Relaxed structures: Nb3WSeTe7

In Nb3WSeTe7, one Nb atom in 9 (site 2 of 3) was replaced by Sb or Ta. All runs used one cell of 36 atoms, in which the atoms and the lattice relaxed.

Nb3WSeTe7 (Cm), relaxed in rVV10:
{"group": "Cm", "cell": {"a": 6.351, "b": 3.667, "c": 27.789, "beta": 94.45}, "sites": [["Nb", "2a", 0.0004, 0.5, 0.5013], ["Nb", "2a", 0.2492, 0.5, 0.2476], ["Nb", "2a", 0.498, 0.5, 0.994], ["Se", "2a", 0.1046, 0.5, 0.8125], ["Te", "2a", 0.0596, 0, 0.18], ["Te", "2a", 0.063, 0.5, 0.6902], ["Te", "2a", 0.1055, 0, 0.3154], ["Te", "2a", 0.3084, 0, 0.9262], ["Te", "2a", 0.3109, 0.5, 0.4339], ["Te", "2a", 0.3543, 0, 0.0617], ["Te", "2a", 0.3568, 0.5, 0.5692], ["W", "2a", 0.252, 0, 0.7559]]}

Sb substituting for Nb (site 2 of 3) in Nb3WSeTe7 (Cm), 1 in 9, relaxed in rVV10:
36
Lattice="-5.5554 3.2104 -0.0018 -0.0026 6.4163 0.0018 -1.8646 -1.0765 -27.8063" pbc="T T T"
Te -1.875 1.066 -26.164
Te -3.713 4.274 -26.162
Te -5.573 7.47 -26.164
Te -3.597 2.051 -22.892
Te -1.982 5.273 -22.924
Te -5.58 5.486 -22.892
Nb -1.879 3.23 -21.012
Nb -3.701 6.384 -21.012
Sb -5.531 3.225 -20.736
Te -3.5 1.997 -18.995
Te -2.075 5.22 -18.968
Te -5.579 5.597 -18.995
Te -5.56 3.208 -15.675
Te -1.858 3.206 -15.649
Te -3.711 6.414 -15.649
Nb -1.854 1.065 -13.802
Nb -3.713 4.274 -13.802
Nb -5.563 7.489 -13.802
Te -5.562 3.206 -11.938
Te -1.859 3.205 -11.937
Te -3.712 6.414 -11.937
Te -1.855 1.068 -8.591
Te -3.708 4.277 -8.59
Te -5.56 7.486 -8.591
W -3.708 2.138 -6.784
W -5.56 5.347 -6.784
W -1.858 5.345 -6.782
Se -1.857 1.067 -5.226
Se -3.71 4.276 -5.226
Se -5.563 7.485 -5.226
Te -3.704 2.136 -2.084
Te -1.851 5.349 -2.082
Te -5.56 5.351 -2.084
Nb -5.546 3.216 -0.224
Nb -1.864 3.215 -0.222
Nb -3.706 6.405 -0.222

Ta substituting for Nb (site 2 of 3) in Nb3WSeTe7 (Cm), 1 in 9, relaxed in rVV10:
36
Lattice="-5.5009 3.1762 -0.0012 -0.0002 6.352 0.0012 -1.8426 -1.0638 -27.7257" pbc="T T T"
Te -1.843 1.054 -26.019
Te -3.677 4.229 -26.02
Te -5.51 7.406 -26.019
Te -3.676 2.115 -22.729
Te -5.508 5.287 -22.729
Te -1.838 5.291 -22.733
Ta -5.51 3.171 -20.862
Nb -1.841 3.175 -20.86
Nb -3.672 6.347 -20.86
Te -3.677 2.115 -18.987
Te -5.508 5.286 -18.987
Te -1.839 5.291 -18.982
Te -5.505 3.174 -15.694
Te -1.838 3.174 -15.694
Te -3.672 6.35 -15.694
Nb -1.838 1.056 -13.826
Nb -3.671 4.232 -13.826
Nb -5.506 7.408 -13.826
Te -5.506 3.173 -11.947
Te -1.839 3.173 -11.945
Te -3.673 6.349 -11.945
Te -1.835 1.058 -8.586
Te -3.669 4.234 -8.586
Te -5.503 7.41 -8.586
W -3.67 2.116 -6.768
W -5.503 5.292 -6.768
W -1.836 5.292 -6.767
Se -1.837 1.057 -5.2
Se -3.671 4.233 -5.2
Se -5.504 7.409 -5.2
Te -3.667 2.118 -2.046
Te -5.5 5.294 -2.046
Te -1.833 5.294 -2.044
Nb -5.5 3.177 -0.169
Nb -1.833 3.176 -0.168
Nb -3.667 6.353 -0.168
